Relaxed point defects in InNaCdI2Br2 (Pnma)

Each is one defect in a periodic cell, named by the atoms that it adds and removes. Nearby atoms may have rearranged, and its site needn't be the most stable one. Unless it was free, the lattice is the bulk crystal's, which may come from another functional.

One Br vacancy (Br23Cd12I24In12Na12, charge +1), relaxed in r2SCAN:
83
Lattice="0 -13.0068 0 -14.0981 0 0 0 0 -15.5162" pbc="T T T"
Br -5.362 -11.92 -15.231
Br -5.37 -7.524 -15.037
Br -5.368 -3.313 -15.035
I -1.305 -11.923 -14.358
I -1.311 -7.589 -14.375
I -1.304 -3.249 -14.373
Na -8.062 -11.922 -14.007
Na -8.123 -7.575 -13.964
Na -8.116 -3.26 -13.962
Cd -13.361 -9.753 -13.7
Cd -13.353 -5.42 -13.729
Cd -13.36 -1.084 -13.699
I -11.359 -11.925 -13.179
In -4.241 -9.753 -13.168
I -11.369 -7.59 -13.171
I -11.369 -3.247 -13.172
In -4.239 -1.077 -13.163
In -4.215 -5.418 -13.069
Br -7.206 -9.74 -12.234
Br -7.205 -1.097 -12.23
Br -7.225 -5.418 -12.132
Br -0.209 -9.753 -11.106
Br -0.176 -5.419 -11.113
Br -0.209 -1.085 -11.107
I -4.348 -11.925 -10.105
In -11.354 -9.726 -10.114
I -4.312 -7.593 -10.087
In -11.319 -5.418 -10.097
I -4.314 -3.245 -10.086
In -11.353 -1.114 -10.116
Cd -6.302 -9.726 -9.605
Cd -6.302 -1.113 -9.604
Cd -6.319 -5.42 -9.537
Na -1.028 -11.923 -9.31
Na -1.03 -7.582 -9.306
Na -1.027 -3.257 -9.305
I -8.439 -11.923 -9.2
I -8.366 -7.614 -8.89
I -8.366 -3.22 -8.891
Br -12.411 -11.924 -8.142
Br -12.425 -7.583 -8.135
Br -12.425 -3.253 -8.133
Br -1.663 -9.767 -7.371
Br -1.663 -5.419 -7.355
Br -1.66 -1.074 -7.371
I -5.819 -9.87 -6.559
I -5.703 -5.42 -6.587
I -5.815 -0.965 -6.562
Cd -8.044 -11.919 -6.397
Na -13.063 -9.757 -6.206
Na -13.061 -5.42 -6.196
Na -13.06 -1.082 -6.201
Cd -7.748 -7.585 -5.944
Cd -7.744 -3.249 -5.945
In -2.724 -11.924 -5.453
In -2.781 -7.593 -5.44
I -9.73 -5.416 -5.388
In -2.776 -3.247 -5.439
I -9.729 -9.8 -5.296
I -9.723 -1.031 -5.287
Br -13.876 -11.924 -4.379
Br -13.927 -7.594 -4.409
Br -13.923 -3.247 -4.405
Br -6.813 -7.615 -3.334
Br -6.809 -3.218 -3.333
I -2.727 -9.748 -2.364
I -2.754 -5.421 -2.395
I -2.722 -1.097 -2.358
In -9.808 -7.573 -2.326
In -9.804 -3.258 -2.323
In -10.255 -11.918 -2.164
Cd -0.765 -11.924 -1.788
Cd -0.758 -7.548 -1.811
Cd -0.755 -3.296 -1.807
Na -5.979 -5.419 -1.542
Na -5.892 -9.599 -1.396
Na -5.884 -1.237 -1.394
I -12.781 -9.733 -1.169
I -12.769 -5.423 -1.19
I -12.779 -1.106 -1.167
Br -8.67 -9.79 -0.485
Br -8.665 -1.041 -0.488
Br -8.698 -5.415 -0.407

One Br vacancy (Br23Cd12I24In12Na12, charge -1), relaxed in r2SCAN:
83
Lattice="0 -13.0068 0 -14.0981 0 0 0 0 -15.5162" pbc="T T T"
Br -5.379 -11.918 -15.241
Br -5.343 -7.567 -15.087
Br -5.338 -3.267 -15.086
I -1.323 -11.926 -14.386
I -1.325 -7.598 -14.368
I -1.322 -3.242 -14.364
Na -8.086 -11.921 -14.061
Na -8.082 -7.593 -14.01
Na -8.078 -3.244 -14.01
Cd -13.359 -9.759 -13.743
Cd -13.356 -5.422 -13.737
Cd -13.355 -1.083 -13.74
I -11.367 -11.926 -13.178
I -11.371 -7.593 -13.175
I -11.37 -3.248 -13.168
In -4.29 -9.768 -13.14
In -4.237 -5.418 -13.097
In -4.284 -1.059 -13.141
Br -7.207 -1.08 -12.251
Br -7.21 -9.754 -12.247
Br -7.218 -5.42 -12.189
Br -0.195 -9.763 -11.128
Br -0.203 -5.423 -11.139
Br -0.194 -1.074 -11.13
I -4.367 -7.616 -10.151
I -4.365 -3.219 -10.162
I -4.332 -11.916 -10.111
In -11.283 -9.784 -10.066
In -11.325 -5.422 -10.089
In -11.281 -1.053 -10.068
Cd -6.333 -5.415 -9.569
Cd -6.426 -9.82 -9.536
Cd -6.426 -1.01 -9.542
Na -1.058 -11.922 -9.324
Na -1.078 -7.593 -9.341
Na -1.075 -3.248 -9.347
I -8.424 -11.915 -9.024
I -8.405 -7.582 -8.966
I -8.412 -3.256 -8.977
Br -12.456 -11.922 -8.151
Br -12.47 -7.576 -8.177
Br -12.469 -3.267 -8.183
Br -1.66 -9.756 -7.355
Br -1.694 -5.418 -7.41
Br -1.655 -1.085 -7.36
I -5.748 -9.721 -6.623
I -5.779 -5.419 -6.639
I -5.74 -1.112 -6.631
Na -13.016 -9.727 -6.169
Na -13.074 -5.42 -6.217
Na -13.008 -1.118 -6.174
Cd -7.82 -7.676 -5.975
Cd -7.822 -3.16 -5.979
In -2.839 -11.925 -5.484
In -2.882 -7.58 -5.475
In -2.874 -3.255 -5.48
I -9.742 -5.423 -5.438
I -9.859 -9.659 -5.301
I -9.864 -1.174 -5.303
Br -13.982 -11.927 -4.434
Br -13.968 -7.565 -4.42
Br -13.964 -3.275 -4.421
Cd -6.954 -11.931 -4.282
Br -6.825 -7.582 -3.345
Br -6.827 -3.247 -3.343
In -9.622 -11.919 -2.681
I -2.748 -9.754 -2.398
In -9.836 -7.581 -2.424
In -9.835 -3.249 -2.422
I -2.748 -1.086 -2.388
I -2.749 -5.422 -2.343
Cd -0.741 -11.925 -1.818
Cd -0.751 -7.586 -1.815
Cd -0.748 -3.254 -1.813
Na -5.955 -9.662 -1.506
Na -6.024 -5.417 -1.525
Na -5.957 -1.171 -1.504
I -12.775 -9.761 -1.207
I -12.795 -5.423 -1.174
I -12.771 -1.078 -1.201
Br -8.677 -9.753 -0.49
Br -8.679 -1.083 -0.483
Br -8.689 -5.416 -0.357

One I vacancy (Br24Cd12I23In12Na12, charge +1), relaxed in r2SCAN:
83
Lattice="0 -13.0068 0 -14.0981 0 0 0 0 -15.5162" pbc="T T T"
Br -5.402 -11.929 -15.077
Br -5.404 -7.595 -15.109
Br -5.403 -3.255 -15.114
I -1.335 -11.924 -14.341
I -1.328 -7.6 -14.343
I -1.32 -3.243 -14.346
Na -8.118 -11.927 -13.939
Na -8.113 -7.589 -13.929
Na -8.112 -3.255 -13.938
Cd -13.368 -9.755 -13.736
Cd -13.374 -5.42 -13.723
Cd -13.367 -1.084 -13.735
In -4.203 -5.425 -13.25
I -11.393 -11.927 -13.173
In -4.25 -9.769 -13.222
I -11.385 -7.584 -13.151
In -4.245 -1.083 -13.226
I -11.384 -3.254 -13.149
Br -7.181 -5.421 -12.17
Br -7.294 -9.782 -12.084
Br -7.286 -1.072 -12.094
Br -0.185 -9.753 -11.105
Br -0.19 -5.42 -11.1
Br -0.185 -1.088 -11.105
I -4.192 -7.512 -10.163
I -4.183 -3.343 -10.154
I -4.476 -11.924 -10.111
In -11.36 -9.748 -10.13
In -11.335 -5.421 -10.118
In -11.36 -1.094 -10.131
Cd -6.13 -1.328 -9.654
Cd -6.136 -9.521 -9.649
Cd -6.329 -5.424 -9.562
Na -1 -11.925 -9.297
Na -0.994 -7.587 -9.28
Na -0.991 -3.254 -9.278
I -8.376 -7.608 -8.96
I -8.376 -3.236 -8.961
Br -12.392 -11.925 -8.154
Br -12.404 -7.598 -8.149
Br -12.404 -3.243 -8.15
Br -1.689 -9.772 -7.382
Br -1.688 -1.071 -7.379
Br -1.655 -5.423 -7.339
I -5.882 -9.869 -6.718
I -5.884 -0.977 -6.713
I -5.736 -5.424 -6.627
Na -13.086 -9.762 -6.222
Na -13.059 -5.42 -6.2
Na -13.084 -1.08 -6.22
Cd -7.817 -7.578 -5.975
Cd -7.816 -3.269 -5.978
Cd -7.793 -11.927 -5.645
I -9.777 -9.8 -5.465
I -9.777 -1.047 -5.454
In -2.773 -11.925 -5.406
In -2.773 -7.597 -5.413
I -9.796 -5.422 -5.42
In -2.769 -3.248 -5.412
Br -13.924 -11.925 -4.419
Br -13.928 -7.596 -4.42
Br -13.927 -3.248 -4.416
Br -6.86 -7.619 -3.39
Br -6.859 -3.23 -3.393
Br -6.774 -11.924 -3.199
I -2.733 -5.421 -2.367
I -2.725 -9.759 -2.344
In -9.83 -7.593 -2.322
In -9.83 -3.256 -2.322
I -2.725 -1.088 -2.345
In -9.885 -11.926 -2.203
Cd -0.741 -11.926 -1.796
Cd -0.741 -7.588 -1.798
Cd -0.741 -3.257 -1.797
Na -6.001 -5.424 -1.594
Na -5.981 -9.712 -1.507
Na -5.978 -1.135 -1.515
I -12.775 -9.762 -1.18
I -12.778 -5.421 -1.177
I -12.777 -1.082 -1.179
Br -8.714 -9.751 -0.358
Br -8.701 -5.425 -0.411
Br -8.712 -1.093 -0.363

One I vacancy (Br24Cd12I23In12Na12, charge -1), relaxed in r2SCAN:
83
Lattice="0 -13.0068 0 -14.0981 0 0 0 0 -15.5162" pbc="T T T"
Br -5.352 -7.65 -15.108
Br -5.434 -11.91 -14.965
Br -5.419 -3.207 -15.043
I -1.335 -11.951 -14.336
I -1.311 -7.632 -14.329
I -1.32 -3.253 -14.343
Na -8.149 -11.917 -13.911
Na -8.014 -7.594 -13.912
Na -8.104 -3.217 -13.898
Cd -13.364 -9.789 -13.738
Cd -13.365 -5.451 -13.717
Cd -13.374 -1.099 -13.739
In -4.185 -5.337 -13.16
I -11.366 -3.27 -13.157
I -11.382 -11.948 -13.135
In -4.287 -9.783 -13.133
I -11.355 -7.623 -13.134
In -4.435 -1.06 -12.872
Br -7.171 -5.394 -12.171
Br -7.272 -9.766 -12.017
Br -7.444 -0.968 -11.935
Br -0.092 -9.791 -11.07
Br -0.146 -5.446 -11.107
Br -0.107 -1.11 -11.08
I -4.171 -3.298 -10.268
I -4.156 -7.456 -10.195
In -11.236 -9.709 -10.122
In -11.25 -5.405 -10.093
In -11.24 -1.168 -10.118
I -4.553 -11.936 -9.991
Cd -6.214 -5.216 -9.56
Cd -6.057 -9.484 -9.538
Na -0.942 -11.965 -9.273
Na -0.995 -7.599 -9.299
Na -1.077 -3.303 -9.313
Cd -7.268 -0.251 -9.215
I -8.282 -7.539 -8.984
I -8.374 -3.286 -8.877
Br -12.387 -7.604 -8.177
Br -12.432 -3.272 -8.182
Br -12.26 -11.971 -8.122
Cd -8.831 -11.986 -7.381
Br -1.639 -9.802 -7.405
Br -1.587 -1.088 -7.356
Br -1.609 -5.471 -7.334
I -5.814 -9.808 -6.684
I -5.605 -1.259 -6.674
I -5.651 -5.484 -6.612
Na -13.063 -9.771 -6.196
Na -12.998 -5.432 -6.167
Na -12.998 -1.131 -6.143
Cd -7.724 -7.635 -5.996
Cd -7.65 -3.18 -5.941
I -9.809 -9.817 -5.644
In -2.934 -11.989 -5.467
In -2.813 -7.642 -5.46
In -2.878 -3.235 -5.476
I -9.674 -5.448 -5.39
I -9.782 -1.131 -5.386
Br -13.952 -11.944 -4.432
Br -13.908 -7.614 -4.41
Br -13.871 -3.29 -4.387
Br -6.706 -11.928 -3.262
Br -6.867 -7.65 -3.344
Br -6.834 -3.28 -3.28
In -9.491 -11.912 -2.559
I -2.722 -1.116 -2.37
I -2.728 -9.792 -2.341
In -9.78 -7.641 -2.314
I -2.712 -5.448 -2.338
In -9.779 -3.247 -2.339
Cd -0.729 -11.954 -1.817
Cd -0.734 -7.639 -1.798
Cd -0.722 -3.267 -1.81
Na -6.023 -9.815 -1.485
Na -6.003 -5.462 -1.501
Na -5.988 -1.037 -1.488
I -12.774 -9.799 -1.163
I -12.773 -1.1 -1.171
I -12.775 -5.456 -1.142
Br -8.717 -5.466 -0.385
Br -8.718 -1.105 -0.353
Br -8.717 -9.714 -0.301

One Cd vacancy (Br24Cd11I24In12Na12, charge -2), relaxed in r2SCAN:
83
Lattice="0 -13.0068 0 -14.0981 0 0 0 0 -15.5162" pbc="T T T"
Br -5.347 -7.594 -15.124
Br -5.344 -3.245 -15.126
Br -5.351 -11.924 -15.02
I -1.319 -11.925 -14.347
I -1.322 -7.585 -14.337
I -1.313 -3.254 -14.342
Na -8.091 -11.922 -13.987
Na -8.061 -7.584 -13.994
Na -8.058 -3.253 -13.997
Cd -13.36 -9.755 -13.718
Cd -13.364 -5.421 -13.714
Cd -13.36 -1.085 -13.718
I -11.371 -11.926 -13.125
In -4.257 -9.744 -13.126
I -11.381 -7.585 -13.144
In -4.272 -5.42 -13.15
I -11.379 -3.253 -13.142
In -4.252 -1.096 -13.126
Br -7.18 -9.725 -12.194
Br -7.219 -5.42 -12.176
Br -7.176 -1.118 -12.198
Br -0.183 -9.757 -11.104
Br -0.204 -5.421 -11.114
Br -0.185 -1.081 -11.106
I -4.335 -7.576 -10.169
I -4.331 -3.269 -10.171
I -4.293 -11.925 -10.148
In -11.294 -5.42 -10.073
In -11.243 -9.782 -10.043
In -11.243 -1.057 -10.049
Cd -6.382 -9.814 -9.501
Cd -6.321 -5.421 -9.536
Cd -6.38 -1.031 -9.507
Na -1.062 -11.923 -9.305
Na -1.083 -7.589 -9.319
Na -1.073 -3.251 -9.319
I -8.384 -11.926 -9.021
I -8.404 -7.568 -8.968
I -8.405 -3.275 -8.969
Br -12.439 -11.922 -8.156
Br -12.46 -7.571 -8.178
Br -12.457 -3.27 -8.178
Br -1.671 -5.42 -7.379
Br -1.633 -9.75 -7.345
Br -1.634 -1.09 -7.347
I -5.703 -9.671 -6.665
I -5.701 -1.175 -6.67
I -5.776 -5.421 -6.621
Na -12.981 -9.725 -6.152
Na -13.025 -5.419 -6.192
Na -12.98 -1.114 -6.153
Cd -7.81 -7.706 -5.951
Cd -7.821 -3.114 -5.951
In -2.902 -11.923 -5.458
In -2.901 -7.602 -5.48
In -2.892 -3.242 -5.484
I -9.73 -5.416 -5.427
I -9.883 -9.633 -5.295
I -9.888 -1.184 -5.276
Br -13.956 -11.923 -4.423
Br -13.94 -7.566 -4.407
Br -13.94 -3.274 -4.406
Br -6.719 -11.919 -3.274
Br -6.841 -7.582 -3.317
Br -6.845 -3.252 -3.319
In -9.54 -11.915 -2.704
I -2.73 -9.761 -2.358
In -9.823 -7.612 -2.402
In -9.823 -3.226 -2.394
I -2.729 -1.077 -2.355
I -2.739 -5.417 -2.336
Cd -0.729 -11.924 -1.815
Cd -0.746 -7.592 -1.811
Cd -0.748 -3.245 -1.81
Na -6.065 -9.801 -1.519
Na -6.048 -5.418 -1.525
Na -6.067 -1.035 -1.523
I -12.781 -9.756 -1.171
I -12.78 -1.086 -1.174
I -12.796 -5.418 -1.149
Br -8.739 -9.72 -0.357
Br -8.742 -1.114 -0.358
Br -8.702 -5.418 -0.325

One Cd vacancy (Br24Cd11I24In12Na12, charge -1, atomic moments summing to 0.7 μB), relaxed in r2SCAN:
83
Lattice="0 -13.0068 0 -14.0981 0 0 0 0 -15.5162" pbc="T T T"
Br -5.421 -7.602 -15.096
Br -5.413 -3.236 -15.097
Br -5.375 -11.92 -15.039
I -1.319 -11.929 -14.352
I -1.323 -7.587 -14.341
I -1.315 -3.248 -14.348
Na -8.119 -11.924 -13.994
Na -8.116 -7.578 -13.98
Na -8.111 -3.261 -13.984
Cd -13.369 -9.758 -13.729
Cd -13.362 -5.421 -13.714
Cd -13.368 -1.084 -13.728
I -11.367 -7.597 -13.17
I -11.37 -3.24 -13.173
I -11.379 -11.928 -13.135
In -4.29 -9.742 -13.095
In -4.322 -5.423 -13.105
In -4.282 -1.088 -13.1
Br -7.261 -9.724 -12.226
Br -7.259 -1.114 -12.226
Br -7.294 -5.418 -12.139
Br -0.181 -9.757 -11.111
Br -0.175 -5.424 -11.107
Br -0.181 -1.083 -11.113
I -4.341 -11.919 -10.162
I -4.397 -7.578 -10.15
I -4.394 -3.249 -10.168
In -11.263 -9.787 -10.064
In -11.267 -1.054 -10.065
In -11.301 -5.423 -10.046
Cd -6.422 -9.807 -9.504
Cd -6.369 -5.412 -9.515
Cd -6.418 -1.019 -9.509
Na -1.048 -11.924 -9.316
Na -1.062 -7.599 -9.318
Na -1.056 -3.246 -9.323
I -8.417 -11.921 -9.012
I -8.447 -7.583 -8.878
I -8.44 -3.248 -8.876
Br -12.433 -11.923 -8.13
Br -12.45 -7.591 -8.122
Br -12.448 -3.254 -8.124
Br -1.656 -9.758 -7.361
Br -1.696 -5.419 -7.403
Br -1.651 -1.084 -7.363
I -5.711 -1.157 -6.656
I -5.716 -9.684 -6.643
I -5.767 -5.413 -6.592
Na -13.092 -5.421 -6.187
Na -13.032 -9.754 -6.141
Na -13.026 -1.088 -6.142
Cd -7.746 -7.7 -5.914
Cd -7.743 -3.127 -5.916
In -2.908 -11.924 -5.479
In -2.897 -7.607 -5.482
In -2.888 -3.232 -5.484
I -9.725 -5.415 -5.392
I -9.812 -9.76 -5.077
I -9.809 -1.079 -5.09
Br -13.987 -11.925 -4.417
Br -13.939 -7.577 -4.4
Br -13.934 -3.265 -4.398
Br -6.455 -11.922 -3.374
Br -6.845 -7.577 -3.293
Br -6.844 -3.259 -3.297
In -9.057 -11.924 -2.879
I -2.733 -9.76 -2.362
In -9.881 -7.549 -2.435
In -9.877 -3.294 -2.432
I -2.726 -1.083 -2.364
I -2.747 -5.415 -2.338
Cd -0.73 -11.922 -1.796
Cd -0.753 -7.59 -1.8
Cd -0.75 -3.25 -1.8
Na -5.902 -9.752 -1.509
Na -6.014 -5.418 -1.505
Na -5.895 -1.085 -1.514
I -12.783 -9.767 -1.174
I -12.792 -1.079 -1.163
I -12.808 -5.416 -1.144
Br -8.731 -9.958 -0.694
Br -8.728 -0.884 -0.692
Br -8.707 -5.418 -0.332

One In vacancy (Br24Cd12I24In11Na12, charge -1), relaxed in r2SCAN:
83
Lattice="0 -13.0068 0 -14.0981 0 0 0 0 -15.5162" pbc="T T T"
Br -5.394 -11.924 -15.129
Br -5.394 -7.596 -15.123
Br -5.392 -3.246 -15.121
I -1.307 -11.922 -14.391
I -1.319 -7.578 -14.315
I -1.32 -3.268 -14.313
Na -8.114 -11.923 -13.989
Na -8.118 -7.589 -13.976
Na -8.115 -3.25 -13.976
Cd -13.368 -9.768 -13.707
Cd -13.346 -5.421 -13.709
Cd -13.369 -1.073 -13.702
In -4.261 -9.763 -13.187
In -4.275 -5.421 -13.18
In -4.258 -1.077 -13.186
I -11.348 -11.921 -13.146
I -11.366 -7.584 -13.113
I -11.364 -3.257 -13.113
Br -7.239 -9.76 -12.185
Br -7.256 -5.42 -12.193
Br -7.238 -1.081 -12.187
Br -0.177 -9.783 -11.11
Br -0.159 -5.422 -11.092
Br -0.178 -1.051 -11.103
I -4.341 -7.576 -10.151
I -4.337 -3.264 -10.153
I -4.344 -11.922 -10.147
In -11.34 -9.766 -10.07
In -11.286 -5.42 -10.062
In -11.336 -1.067 -10.071
Cd -6.324 -9.755 -9.554
Cd -6.331 -5.42 -9.572
Cd -6.324 -1.086 -9.557
Na -1.009 -7.579 -9.307
Na -0.997 -3.26 -9.305
Na -1.13 -11.923 -9.169
I -8.404 -11.922 -8.942
I -8.386 -7.586 -8.949
I -8.389 -3.254 -8.947
Br -12.468 -11.921 -8.143
Br -12.4 -7.582 -8.138
Br -12.389 -3.254 -8.136
Br -1.697 -9.642 -7.434
Br -1.662 -5.418 -7.378
Br -1.694 -1.198 -7.436
I -5.723 -9.766 -6.6
I -5.742 -5.42 -6.617
I -5.721 -1.073 -6.598
Na -13.199 -9.795 -6.192
Na -13.082 -5.419 -6.204
Na -13.195 -1.048 -6.193
Cd -7.791 -11.925 -5.961
Cd -7.774 -7.608 -5.969
Cd -7.773 -3.23 -5.97
In -2.768 -7.69 -5.489
In -2.766 -3.155 -5.49
I -9.792 -9.748 -5.41
I -9.759 -5.418 -5.41
I -9.792 -1.094 -5.409
Br -13.887 -7.587 -4.392
Br -13.888 -3.255 -4.391
Br -13.474 -11.926 -4.268
Br -6.915 -11.923 -3.342
Br -6.862 -7.584 -3.346
Br -6.864 -3.252 -3.347
In -9.931 -11.925 -2.377
I -2.688 -9.782 -2.366
I -2.689 -1.065 -2.352
In -9.84 -7.596 -2.346
I -2.718 -5.425 -2.319
In -9.838 -3.246 -2.338
Cd -0.708 -11.929 -1.924
Cd -0.752 -7.598 -1.788
Cd -0.749 -3.251 -1.787
Na -6 -9.759 -1.573
Na -5.986 -5.418 -1.562
Na -5.996 -1.08 -1.574
I -12.75 -9.703 -1.096
I -12.772 -5.422 -1.139
I -12.746 -1.142 -1.097
Br -8.715 -9.746 -0.412
Br -8.708 -5.419 -0.407
Br -8.713 -1.093 -0.411

One interstitial Br atom (Br25Cd12I24In12Na12, charge +1), loosely relaxed in r2SCAN:
85
Lattice="0 -13.0068 0 -14.0981 0 0 0 0 -15.5162" pbc="T T T"
Br -5.311 -3.197 -15.056
Br -5.422 -11.879 -15.035
Br -5.408 -7.527 -15.021
I -1.515 -11.85 -14.484
I -1.286 -3.168 -14.398
I -1.447 -7.573 -14.345
Cd -13.574 -0.896 -14.157
Na -8.09 -11.873 -13.854
Na -8.087 -7.54 -13.86
Na -7.935 -3.173 -13.852
Cd -13.511 -5.524 -13.761
Cd -13.494 -9.719 -13.746
I -11.589 -11.936 -13.5
In -4.343 -9.718 -13.065
I -11.445 -7.6 -13.149
In -4.298 -5.38 -13.087
I -11.402 -3.268 -13.115
In -4.251 -1.017 -13.094
Br -7.248 -5.386 -12.067
Br -7.107 -0.999 -12.075
Br -7.228 -9.71 -12.041
Br -0.393 -1.133 -11.174
Br -0.256 -9.834 -11.138
Br -0.112 -5.264 -11.117
In -12.199 -2.221 -10.698
Br -10.406 -0.572 -10.397
In -10.992 -5.918 -10.165
In -11.311 -10.24 -10.105
I -4.356 -3.208 -10.088
I -4.232 -11.894 -10.038
I -4.298 -7.498 -10.038
Cd -6.15 -9.685 -9.428
Na -0.978 -7.582 -9.366
Cd -6.334 -5.369 -9.431
Cd -6.295 -1.017 -9.422
Na -1.366 -3.311 -9.211
Na -1.082 -11.824 -9.145
I -8.327 -7.574 -8.804
I -8.315 -3.231 -8.81
I -8.165 -11.737 -8.712
Br -12.497 -3.255 -8.375
Br -12.368 -7.62 -8.23
Br -12.55 -11.795 -8.003
Br -1.6 -5.456 -7.385
Br -1.639 -1.096 -7.353
Br -1.72 -9.622 -7.339
I -5.71 -5.378 -6.483
I -5.671 -1.056 -6.478
I -5.646 -9.62 -6.398
Na -13.107 -9.672 -6.189
Na -13.027 -5.562 -6.202
Na -13.036 -0.979 -6.169
Cd -7.763 -3.194 -5.87
Cd -7.726 -11.841 -5.79
Cd -7.776 -7.535 -5.82
In -2.858 -11.854 -5.447
In -2.848 -7.515 -5.408
In -2.782 -3.261 -5.431
I -9.751 -9.691 -5.253
I -9.783 -5.364 -5.345
I -9.739 -1.013 -5.332
Br -13.84 -3.294 -4.545
Br -13.985 -11.837 -4.44
Br -13.922 -7.562 -4.393
Br -6.849 -3.211 -3.254
Br -6.835 -11.874 -3.215
Br -6.883 -7.5 -3.206
I -2.852 -9.672 -2.416
I -2.753 -1.08 -2.448
I -2.726 -5.365 -2.325
In -9.784 -3.221 -2.287
In -9.813 -11.863 -2.222
In -9.836 -7.528 -2.234
Cd -0.879 -11.826 -1.912
Cd -0.721 -3.239 -1.945
Cd -0.802 -7.561 -1.826
Na -6.045 -9.689 -1.438
Na -6.043 -5.361 -1.425
I -12.805 -1.072 -1.421
Na -6.018 -1.043 -1.447
I -12.897 -9.689 -1.195
I -12.794 -5.383 -1.125
Br -8.753 -9.698 -0.275
Br -8.736 -1.071 -0.27
Br -8.75 -5.32 -0.228

One interstitial Br atom (Br25Cd12I24In12Na12, charge -1), relaxed in r2SCAN:
85
Lattice="0 -13.0068 0 -14.0981 0 0 0 0 -15.5162" pbc="T T T"
Br -5.349 -11.878 -15.052
Br -5.57 -7.654 -15.139
In -3.566 -5.431 -14.706
I -1.275 -11.948 -14.374
I -1.211 -7.717 -14.38
I -1.212 -3.139 -14.414
Na -8.007 -11.977 -13.874
Na -8.182 -7.594 -13.925
Na -7.682 -3.457 -13.865
Cd -13.305 -9.824 -13.72
Cd -13.295 -5.402 -13.709
Cd -13.262 -1.058 -13.729
I -11.305 -11.932 -13.157
I -11.382 -7.613 -13.163
I -11.336 -3.25 -13.181
In -4.352 -9.723 -13.107
In -4.234 -1.374 -13.144
Br -5.023 -4.361 -12.465
Br -7.306 -9.747 -12.093
Br -7.155 -1.146 -12.038
Br -8.283 -5.588 -11.9
Br -0.225 -5.404 -11.174
Br -0.167 -9.778 -11.109
Br -0.131 -1.048 -11.109
I -4.347 -11.773 -10.051
In -11.269 -9.726 -10.059
In -11.168 -5.437 -10.127
Cd -6.246 -5.142 -10.131
In -11.278 -1.097 -10.068
I -4.525 -7.461 -9.977
Cd -6.438 -9.657 -9.443
Na -1.045 -7.581 -9.387
Na -0.934 -3.225 -9.354
Cd -6.21 -0.964 -9.409
Na -1.015 -11.899 -9.329
I -4.187 -3.079 -9.217
I -8.406 -11.942 -8.878
I -8.277 -3.288 -8.851
I -8.533 -7.67 -8.721
Br -12.399 -11.913 -8.159
Br -12.48 -7.62 -8.177
Br -12.397 -3.213 -8.138
Br -1.677 -9.732 -7.432
Br -1.613 -5.447 -7.401
Br -1.574 -0.975 -7.347
I -5.81 -9.763 -6.492
I -5.825 -0.933 -6.371
I -5.785 -5.461 -6.329
Na -13.066 -9.752 -6.247
Na -13.015 -5.425 -6.239
Na -13.006 -1.067 -6.178
Cd -7.936 -11.879 -5.897
Cd -7.852 -7.564 -5.879
Cd -7.794 -3.31 -5.926
In -2.945 -3.235 -5.701
In -2.816 -7.579 -5.499
In -2.771 -11.882 -5.441
I -9.84 -1.099 -5.38
I -9.897 -9.768 -5.252
I -9.871 -5.413 -5.261
Br -13.895 -7.599 -4.45
Br -13.909 -3.257 -4.485
Br -13.9 -11.875 -4.435
Br -6.975 -11.806 -3.277
Br -7.015 -3.12 -3.317
Br -6.999 -7.676 -3.241
I -2.693 -5.403 -2.561
I -2.694 -1.034 -2.46
I -2.731 -9.735 -2.351
In -9.914 -7.604 -2.254
In -9.887 -11.964 -2.219
In -9.899 -3.199 -2.234
Cd -0.711 -7.616 -1.862
Cd -0.721 -3.196 -1.923
Cd -0.734 -11.906 -1.822
Na -6.167 -5.376 -1.736
Na -6.101 -0.874 -1.615
Na -6.089 -9.789 -1.454
I -12.752 -9.788 -1.218
I -12.824 -5.422 -1.17
I -12.758 -1.063 -1.225
Br -8.721 -5.382 -0.37
Br -8.8 -9.801 -0.293
Br -8.699 -1.109 -0.256
Br -5.267 -3.038 -0.107
